Relaxed surfaces of HgAs2 (P-3m1)

Miller indices refer to the conventional cell with roughly a = 3.6 Å, c = 7.8 Å. A slab's termination, or an adsorbate's site, needn't be the most stable one. Unless it was free, the lattice is the bulk crystal's, which may come from another functional.

A (0001) slab (4 As and 2 Hg atoms), relaxed in r2SCAN with the first 3 atoms held:
6
Lattice="3.5689 0 0 -1.7845 3.0908 0 0 0 26.4111" pbc="T T F"
As 0 2.061 10.245
As 1.784 1.03 11.618
Hg 0 0 14.793
Hg 0 0 7.252
As 0 2.061 17.966
As 1.784 1.03 19.336

A (0001) slab (8 As and 4 Hg atoms), relaxed in r2SCAN:
12
Lattice="3.5689 0 0 0 6.1815 0 0 0 29.5864" pbc="T T F"
Hg 0 6.165 7.185
As 0 2.082 10.234
As 1.784 5.136 10.258
As 1.784 1.037 11.592
As 0 4.121 11.642
Hg 0 0.01 14.784
Hg 1.784 3.08 14.802
As 1.784 5.152 17.944
As 0 2.054 17.994
As 0 4.136 19.329
As 1.784 1.008 19.353
Hg 1.784 3.108 22.402
